Relaxed structures: P6/mmm BaAg5(0001) on Fm-3m MgO(100)

3 cells of BaAg5(0001) on 10 of MgO(100), with [11-20] along [011]; the film is strained by +1.6% and −2.2% in the plane and +0.5% along its normal. The learned potential PET-MAD placed the film on the substrate, for up to three pairs of terminations. DFT then relaxed up to 6 Å on each side of the interface, with the rest of the substrate held and the rest of the film rigid, and the same atoms of each slab alone.

The interface (45 Ag, 9 Ba, 90 Mg and 90 O atoms), relaxed in r2SCAN+rVV10:
234
Lattice="-5.9181 0 0 -2.9591 -14.7953 0 0 0 44.8" pbc="T T F"
O -7.4 -13.316 6.877
O -4.441 -13.316 6.877
Mg -5.921 -11.836 6.893
Mg -2.962 -11.836 6.893
O -7.4 -10.357 6.877
O -4.441 -10.357 6.877
Mg -5.921 -8.877 6.893
Mg -2.962 -8.877 6.893
O -4.441 -7.398 6.877
O -1.482 -7.398 6.877
Mg -5.921 -5.918 6.893
Mg -2.962 -5.918 6.893
O -4.441 -4.439 6.877
O -1.482 -4.439 6.877
Mg -5.921 -2.959 6.893
Mg -2.962 -2.959 6.893
O -4.441 -1.48 6.877
O -1.482 -1.48 6.877
Mg -2.962 0 6.893
Mg -0.003 0 6.893
Mg -7.4 -13.316 8.981
Mg -4.441 -13.316 8.981
O -5.921 -11.837 8.999
O -2.962 -11.837 8.999
Mg -7.4 -10.357 8.981
Mg -4.441 -10.357 8.981
O -5.921 -8.878 8.999
O -2.962 -8.878 8.999
Mg -4.441 -7.398 8.981
Mg -1.482 -7.398 8.981
O -5.921 -5.919 8.999
O -2.962 -5.919 8.999
Mg -4.441 -4.439 8.981
Mg -1.482 -4.439 8.981
O -5.921 -2.96 8.999
O -2.962 -2.96 8.999
Mg -4.441 -1.48 8.981
Mg -1.482 -1.48 8.981
O -2.962 -0.001 8.999
O -0.003 -0.001 8.999
O -7.4 -13.316 11.093
O -4.44 -13.316 11.093
Mg -5.92 -11.837 11.075
Mg -2.961 -11.837 11.075
O -7.399 -10.357 11.093
O -4.44 -10.357 11.093
Mg -5.92 -8.878 11.075
Mg -2.961 -8.878 11.075
O -4.44 -7.398 11.093
O -1.481 -7.398 11.093
Mg -5.92 -5.918 11.075
Mg -2.961 -5.918 11.075
O -4.44 -4.439 11.093
O -1.481 -4.439 11.093
Mg -5.92 -2.959 11.075
Mg -2.961 -2.959 11.075
O -4.44 -1.48 11.093
O -1.481 -1.48 11.093
Mg -2.961 0 11.075
Mg -0.002 0 11.075
Mg -7.398 -13.316 13.175
Mg -4.439 -13.316 13.175
O -5.918 -11.836 13.175
O -2.959 -11.836 13.175
Mg -7.398 -10.357 13.175
Mg -4.439 -10.357 13.175
O -5.918 -8.877 13.175
O -2.959 -8.877 13.175
Mg -4.439 -7.398 13.175
Mg -1.48 -7.398 13.175
O -5.918 -5.918 13.175
O -2.959 -5.918 13.175
Mg -4.439 -4.439 13.175
Mg -1.48 -4.439 13.175
O -5.918 -2.959 13.175
O -2.959 -2.959 13.175
Mg -4.439 -1.479 13.175
Mg -1.479 -1.479 13.175
O -2.959 0 13.175
O 0 0 13.175
O -7.398 -13.316 15.268
O -4.439 -13.316 15.268
Mg -5.918 -11.836 15.268
Mg -2.959 -11.836 15.268
O -7.398 -10.357 15.268
O -4.439 -10.357 15.268
Mg -5.918 -8.877 15.268
Mg -2.959 -8.877 15.268
O -4.439 -7.398 15.268
O -1.48 -7.398 15.268
Mg -5.918 -5.918 15.268
Mg -2.959 -5.918 15.268
O -4.439 -4.439 15.268
O -1.48 -4.439 15.268
Mg -5.918 -2.959 15.268
Mg -2.959 -2.959 15.268
O -4.439 -1.479 15.268
O -1.479 -1.479 15.268
Mg -2.959 0 15.268
Mg 0 0 15.268
Mg -7.398 -13.316 17.36
Mg -4.439 -13.316 17.36
O -5.918 -11.836 17.36
O -2.959 -11.836 17.36
Mg -7.398 -10.357 17.36
Mg -4.439 -10.357 17.36
O -5.918 -8.877 17.36
O -2.959 -8.877 17.36
Mg -4.439 -7.398 17.36
Mg -1.48 -7.398 17.36
O -5.918 -5.918 17.36
O -2.959 -5.918 17.36
Mg -4.439 -4.439 17.36
Mg -1.48 -4.439 17.36
O -5.918 -2.959 17.36
O -2.959 -2.959 17.36
Mg -4.439 -1.479 17.36
Mg -1.479 -1.479 17.36
O -2.959 0 17.36
O 0 0 17.36
O -7.398 -13.317 19.46
O -4.439 -13.317 19.46
Mg -5.918 -11.837 19.462
Mg -2.959 -11.836 19.462
O -7.398 -10.355 19.46
O -4.439 -10.355 19.46
Mg -5.918 -8.878 19.46
Mg -2.959 -8.878 19.46
O -4.439 -7.397 19.459
O -1.479 -7.397 19.459
Mg -5.918 -5.919 19.458
Mg -2.959 -5.919 19.458
O -4.438 -4.439 19.46
O -1.48 -4.439 19.46
Mg -5.918 -2.958 19.458
Mg -2.959 -2.958 19.459
O -4.439 -1.48 19.46
O -1.479 -1.48 19.46
Mg -2.959 0.001 19.461
Mg 0 0.001 19.46
Mg -7.4 -13.314 21.565
Mg -4.437 -13.314 21.565
O -5.918 -11.838 21.558
O -2.959 -11.834 21.558
Mg -7.396 -10.359 21.564
Mg -4.44 -10.359 21.564
O -5.918 -8.871 21.564
O -2.959 -8.87 21.563
Mg -7.396 -7.398 21.557
Mg -4.44 -7.398 21.557
O -5.918 -5.92 21.56
O -2.959 -5.92 21.562
Mg -4.44 -4.438 21.557
Mg -1.478 -4.439 21.557
O -5.918 -2.958 21.561
O -2.959 -2.958 21.562
Mg -4.441 -1.479 21.559
Mg -1.477 -1.479 21.56
O -5.918 -0.005 21.566
O -2.959 -0.006 21.565
Mg -2.959 -14.779 23.68
O -7.402 -13.318 23.666
O -4.434 -13.318 23.666
Mg -5.919 -11.844 23.672
Mg -2.959 -11.826 23.674
O -7.393 -10.352 23.664
O -4.443 -10.352 23.664
Mg -5.918 -8.895 23.675
Mg -2.959 -8.877 23.658
O -7.396 -7.392 23.686
O -4.441 -7.392 23.685
Mg -5.918 -5.915 23.661
Mg -2.959 -5.903 23.658
O -4.435 -4.439 23.665
O -1.482 -4.44 23.666
Mg -5.918 -2.964 23.664
Mg -2.959 -2.973 23.658
O -4.441 -1.486 23.687
O -1.477 -1.486 23.687
Mg -2.959 0.001 23.662
Ag -1.468 -7.051 26.284
Ag -4.461 -7.048 26.291
Ag -5.928 -4.478 26.314
Ag -4.465 -1.914 26.302
Ag -1.464 -1.912 26.301
Ag -7.406 -11.899 26.441
Ag -4.439 -11.903 26.438
Ag -5.926 -14.291 26.51
Ag -2.969 -9.492 26.48
Ba -2.972 -4.493 28.348
Ba -2.965 -14.368 28.541
Ba -5.922 -9.403 28.513
Ag -2.956 -7.735 28.6
Ag -5.934 -6.133 28.55
Ag -5.926 -2.842 28.561
Ag -2.966 -1.257 28.618
Ag -5.92 -12.655 28.706
Ag -2.967 -11.107 28.699
Ag -5.924 -4.493 30.836
Ag -5.924 -14.378 30.882
Ag -7.403 -11.884 30.932
Ag -4.444 -11.884 30.934
Ag -2.966 -9.395 30.879
Ag -4.446 -6.933 30.859
Ag -1.485 -6.932 30.865
Ag -4.448 -2.049 30.871
Ag -1.484 -2.049 30.871
Ba -2.965 -14.353 33.173
Ag -5.924 -12.72 33.172
Ag -2.965 -11.056 33.173
Ba -5.924 -9.421 33.173
Ag -2.965 -7.788 33.172
Ag -5.924 -6.124 33.173
Ba -2.965 -4.489 33.173
Ag -5.924 -2.856 33.172
Ag -2.965 -1.192 33.173
Ag -5.92 -14.354 35.428
Ag -2.961 -9.423 35.428
Ag -5.92 -4.491 35.428
Ag -7.4 -11.884 35.465
Ag -4.444 -11.886 35.468
Ag -4.441 -6.952 35.465
Ag -1.485 -6.954 35.468
Ag -4.444 -2.022 35.468
Ag -1.482 -2.021 35.465
Ag -5.928 -12.779 37.729
Ag -2.96 -10.985 37.731
Ag -2.969 -7.847 37.729
Ag -5.919 -6.053 37.731
Ag -5.928 -2.915 37.729
Ag -2.96 -1.121 37.731
Ba -2.965 -14.349 37.931
Ba -5.924 -9.417 37.931
Ba -2.965 -4.485 37.931

The strained slab of P6/mmm BaAg5(0001) alone (45 Ag and 9 Ba atoms), relaxed in r2SCAN+rVV10:
54
Lattice="-5.9181 0 0 -2.9591 -14.7953 0 0 0 25.6" pbc="T T F"
Ag -5.927 -14.353 7.014
Ag -7.406 -11.887 7.047
Ag -4.447 -11.887 7.045
Ag -2.968 -9.421 7.014
Ag -4.447 -6.955 7.047
Ag -1.488 -6.955 7.045
Ag -5.927 -4.49 7.014
Ag -4.447 -2.023 7.045
Ag -1.488 -2.024 7.047
Ba -2.967 -14.353 9.065
Ba -5.926 -9.421 9.065
Ba -2.967 -4.489 9.065
Ag -5.923 -12.721 9.285
Ag -2.971 -11.054 9.285
Ag -2.964 -7.79 9.285
Ag -5.93 -6.122 9.285
Ag -5.923 -2.858 9.285
Ag -2.971 -1.19 9.285
Ag -5.925 -14.354 11.542
Ag -7.405 -11.887 11.533
Ag -4.446 -11.887 11.536
Ag -2.966 -9.422 11.542
Ag -4.446 -6.956 11.533
Ag -1.487 -6.956 11.536
Ag -5.925 -4.49 11.542
Ag -4.446 -2.024 11.536
Ag -1.487 -2.024 11.533
Ba -2.965 -14.353 13.829
Ag -5.924 -12.72 13.828
Ag -2.965 -11.056 13.828
Ba -5.924 -9.422 13.829
Ag -2.965 -7.789 13.828
Ag -5.924 -6.124 13.828
Ba -2.965 -4.49 13.829
Ag -5.924 -2.857 13.828
Ag -2.965 -1.193 13.828
Ag -5.92 -14.355 16.083
Ag -7.4 -11.885 16.121
Ag -4.444 -11.887 16.123
Ag -2.961 -9.423 16.083
Ag -4.441 -6.953 16.121
Ag -1.485 -6.955 16.123
Ag -5.92 -4.491 16.083
Ag -4.444 -2.023 16.123
Ag -1.482 -2.021 16.121
Ag -5.928 -12.779 18.385
Ag -2.96 -10.985 18.387
Ag -2.969 -7.847 18.385
Ag -5.919 -6.054 18.387
Ag -5.928 -2.916 18.385
Ag -2.96 -1.122 18.387
Ba -2.965 -14.349 18.587
Ba -5.924 -9.418 18.587
Ba -2.965 -4.486 18.587

The interface (45 Ag, 9 Ba, 90 Mg and 90 O atoms), relaxed in r2SCAN+rVV10:
234
Lattice="-5.9181 0 0 -2.9591 -14.7953 0 0 0 44.8" pbc="T T F"
O -7.4 -13.316 6.881
O -4.441 -13.316 6.881
Mg -5.921 -11.836 6.897
Mg -2.962 -11.836 6.897
O -7.4 -10.357 6.881
O -4.441 -10.357 6.881
Mg -5.921 -8.877 6.897
Mg -2.962 -8.877 6.897
O -4.441 -7.398 6.881
O -1.482 -7.398 6.881
Mg -5.921 -5.918 6.897
Mg -2.962 -5.918 6.897
O -4.441 -4.439 6.881
O -1.482 -4.439 6.881
Mg -5.921 -2.959 6.897
Mg -2.962 -2.959 6.897
O -4.441 -1.48 6.881
O -1.482 -1.48 6.881
Mg -2.962 0 6.897
Mg -0.003 0 6.897
Mg -7.4 -13.316 8.985
Mg -4.441 -13.316 8.985
O -5.921 -11.837 9.004
O -2.962 -11.837 9.004
Mg -7.4 -10.357 8.985
Mg -4.441 -10.357 8.985
O -5.921 -8.878 9.004
O -2.962 -8.878 9.004
Mg -4.441 -7.398 8.985
Mg -1.482 -7.398 8.985
O -5.921 -5.919 9.004
O -2.962 -5.919 9.004
Mg -4.441 -4.439 8.985
Mg -1.482 -4.439 8.985
O -5.921 -2.96 9.004
O -2.962 -2.96 9.004
Mg -4.441 -1.48 8.985
Mg -1.482 -1.48 8.985
O -2.962 -0.001 9.004
O -0.003 -0.001 9.004
O -7.4 -13.316 11.097
O -4.44 -13.316 11.097
Mg -5.92 -11.837 11.079
Mg -2.961 -11.837 11.079
O -7.399 -10.357 11.097
O -4.44 -10.357 11.097
Mg -5.92 -8.878 11.079
Mg -2.961 -8.878 11.079
O -4.44 -7.398 11.097
O -1.481 -7.398 11.097
Mg -5.92 -5.918 11.079
Mg -2.961 -5.918 11.079
O -4.44 -4.439 11.097
O -1.481 -4.439 11.097
Mg -5.92 -2.959 11.079
Mg -2.961 -2.959 11.079
O -4.44 -1.48 11.097
O -1.481 -1.48 11.097
Mg -2.961 0 11.079
Mg -0.002 0 11.079
Mg -7.398 -13.316 13.18
Mg -4.439 -13.316 13.18
O -5.918 -11.836 13.18
O -2.959 -11.836 13.18
Mg -7.398 -10.357 13.18
Mg -4.439 -10.357 13.18
O -5.918 -8.877 13.18
O -2.959 -8.877 13.18
Mg -4.439 -7.398 13.18
Mg -1.48 -7.398 13.18
O -5.918 -5.918 13.18
O -2.959 -5.918 13.18
Mg -4.439 -4.439 13.18
Mg -1.48 -4.439 13.18
O -5.918 -2.959 13.18
O -2.959 -2.959 13.18
Mg -4.439 -1.479 13.18
Mg -1.479 -1.479 13.18
O -2.959 0 13.18
O 0 0 13.18
O -7.398 -13.316 15.272
O -4.439 -13.316 15.272
Mg -5.918 -11.836 15.272
Mg -2.959 -11.836 15.272
O -7.398 -10.357 15.272
O -4.439 -10.357 15.272
Mg -5.918 -8.877 15.272
Mg -2.959 -8.877 15.272
O -4.439 -7.398 15.272
O -1.48 -7.398 15.272
Mg -5.918 -5.918 15.272
Mg -2.959 -5.918 15.272
O -4.439 -4.439 15.272
O -1.48 -4.439 15.272
Mg -5.918 -2.959 15.272
Mg -2.959 -2.959 15.272
O -4.439 -1.479 15.272
O -1.479 -1.479 15.272
Mg -2.959 0 15.272
Mg 0 0 15.272
Mg -7.398 -13.316 17.364
Mg -4.439 -13.316 17.364
O -5.918 -11.836 17.364
O -2.959 -11.836 17.364
Mg -7.398 -10.357 17.364
Mg -4.439 -10.357 17.364
O -5.918 -8.877 17.364
O -2.959 -8.877 17.364
Mg -4.439 -7.398 17.364
Mg -1.48 -7.398 17.364
O -5.918 -5.918 17.364
O -2.959 -5.918 17.364
Mg -4.439 -4.439 17.364
Mg -1.48 -4.439 17.364
O -5.918 -2.959 17.364
O -2.959 -2.959 17.364
Mg -4.439 -1.479 17.364
Mg -1.479 -1.479 17.364
O -2.959 0 17.364
O 0 0 17.364
O -7.398 -13.312 19.464
O -4.439 -13.315 19.461
Mg -5.918 -11.832 19.463
Mg -2.959 -11.832 19.464
O -7.397 -10.357 19.464
O -4.439 -10.357 19.465
Mg -5.918 -8.881 19.464
Mg -2.959 -8.881 19.464
O -7.398 -7.401 19.464
O -4.439 -7.399 19.461
Mg -5.919 -5.915 19.463
Mg -2.958 -5.915 19.462
O -4.439 -4.435 19.462
O -1.48 -4.434 19.466
Mg -5.918 -2.959 19.464
Mg -2.959 -2.959 19.464
O -4.439 -1.484 19.466
O -1.48 -1.483 19.462
Mg -5.917 -0.003 19.463
Mg -2.96 -0.003 19.463
Mg -4.439 -13.304 21.547
Mg -4.439 -7.41 21.548
O -5.922 -5.912 21.549
O -2.956 -5.912 21.546
O -5.914 -0.007 21.548
O -2.963 -0.007 21.549
Mg -7.397 -13.314 21.558
O -5.911 -11.828 21.572
O -2.966 -11.829 21.571
Mg -7.396 -10.356 21.573
Mg -4.439 -10.357 21.579
O -5.911 -8.885 21.573
O -2.966 -8.885 21.571
Mg -7.397 -7.4 21.559
Mg -4.439 -4.422 21.56
Mg -1.48 -4.431 21.579
O -5.918 -2.959 21.586
O -2.96 -2.959 21.587
Mg -4.439 -1.487 21.579
Mg -1.48 -1.496 21.561
Mg -5.882 -14.781 23.61
Mg -2.995 -14.781 23.608
O -4.438 -13.304 23.623
O -7.398 -10.357 23.634
O -4.437 -7.408 23.623
Mg -5.883 -5.932 23.611
Mg -2.995 -5.932 23.603
O -4.439 -4.439 23.629
O -1.48 -1.479 23.629
O -7.398 -13.355 23.652
Mg -5.946 -11.86 23.696
Mg -2.93 -11.861 23.69
Mg -5.945 -8.853 23.703
Mg -2.93 -8.854 23.691
O -1.482 -7.358 23.656
O -1.481 -4.488 23.793
Mg -5.92 -2.961 23.752
Mg -2.959 -2.96 23.753
O -4.44 -1.431 23.799
O -4.435 -10.358 23.88
Ag -4.45 -13.706 26.524
Ag -4.489 -7.044 26.522
Ag -4.454 -3.88 26.537
Ag -1.491 -2.082 26.54
Ag -7.374 -12.034 26.589
Ag -7.351 -8.722 26.589
Ba -4.413 -10.374 26.712
Ba -1.502 -5.393 26.688
Ba -4.446 -0.569 26.687
Ag -2.966 -7.907 28.847
Ag -4.444 -5.456 28.85
Ag -5.923 -2.981 28.839
Ag -2.966 -2.979 28.835
Ag -5.909 -12.846 28.87
Ag -2.966 -12.848 28.854
Ag -7.395 -10.379 28.872
Ag -5.912 -7.909 28.877
Ag -1.483 -0.505 28.85
Ag -4.429 -13.691 31.136
Ag -7.416 -12.014 31.134
Ag -7.41 -8.744 31.133
Ag -4.431 -7.067 31.136
Ag -4.43 -3.824 31.12
Ag -1.487 -2.138 31.12
Ba -4.451 -10.379 31.195
Ba -1.474 -5.441 31.198
Ba -4.438 -0.52 31.194
Ag -5.917 -12.843 33.428
Ag -2.964 -12.844 33.431
Ag -7.4 -10.379 33.429
Ag -5.923 -7.912 33.431
Ag -2.958 -7.911 33.428
Ag -4.441 -5.448 33.429
Ag -5.917 -2.979 33.428
Ag -2.964 -2.98 33.431
Ag -1.482 -0.516 33.429
Ag -4.442 -13.683 35.687
Ag -7.395 -12.001 35.688
Ag -7.401 -8.751 35.687
Ag -4.436 -7.069 35.688
Ag -4.442 -3.819 35.687
Ag -1.477 -2.137 35.688
Ba -4.44 -10.378 35.834
Ba -1.481 -5.446 35.834
Ba -4.44 -0.515 35.834
Ag -5.925 -12.843 37.931
Ag -2.965 -12.843 37.929
Ag -5.924 -7.911 37.929
Ag -2.965 -7.911 37.931
Ag -5.924 -2.979 37.931
Ag -2.965 -2.979 37.929
Ag -7.404 -10.376 37.965
Ag -4.445 -5.444 37.965
Ag -1.486 -0.513 37.965

The strained slab of P6/mmm BaAg5(0001) alone (45 Ag and 9 Ba atoms), relaxed in r2SCAN+rVV10:
54
Lattice="-5.9181 0 0 -2.9591 -14.7953 0 0 0 25.6" pbc="T T F"
Ba -4.069 -10.338 6.918
Ba -1.838 -5.487 6.932
Ba -4.444 -0.511 7.081
Ag -4.545 -13.68 7.303
Ag -6.995 -11.905 7.292
Ag -7.013 -8.848 7.298
Ag -4.813 -6.982 7.299
Ag -4.829 -3.913 7.293
Ag -1.386 -2.143 7.302
Ag -2.961 -7.914 9.434
Ag -2.918 -12.852 9.466
Ag -3.007 -2.974 9.469
Ag -5.902 -12.855 9.634
Ag -7.432 -10.378 9.582
Ag -4.41 -5.45 9.583
Ag -5.943 -2.974 9.63
Ag -1.483 -0.516 9.567
Ag -5.921 -7.911 9.664
Ag -4.389 -13.68 11.838
Ag -7.467 -12.017 11.84
Ba -4.492 -10.383 11.782
Ag -7.476 -8.746 11.84
Ag -4.369 -7.085 11.841
Ba -1.434 -5.446 11.785
Ag -4.38 -3.813 11.839
Ag -1.534 -2.15 11.838
Ba -4.441 -0.516 11.81
Ag -5.919 -12.846 14.127
Ag -2.966 -12.847 14.13
Ag -7.402 -10.383 14.128
Ag -5.925 -7.915 14.13
Ag -2.96 -7.914 14.127
Ag -4.443 -5.451 14.128
Ag -5.919 -2.983 14.127
Ag -2.966 -2.984 14.13
Ag -1.484 -0.519 14.128
Ag -4.443 -13.686 16.386
Ag -7.396 -12.004 16.387
Ag -7.402 -8.754 16.386
Ag -4.437 -7.072 16.387
Ag -4.443 -3.822 16.386
Ag -1.478 -2.141 16.387
Ba -4.442 -10.382 16.533
Ba -1.483 -5.45 16.533
Ba -4.442 -0.518 16.533
Ag -5.926 -12.846 18.631
Ag -2.967 -12.846 18.628
Ag -5.926 -7.914 18.628
Ag -2.967 -7.914 18.631
Ag -5.926 -2.983 18.631
Ag -2.967 -2.982 18.628
Ag -7.406 -10.379 18.665
Ag -4.447 -5.448 18.665
Ag -1.488 -0.516 18.665
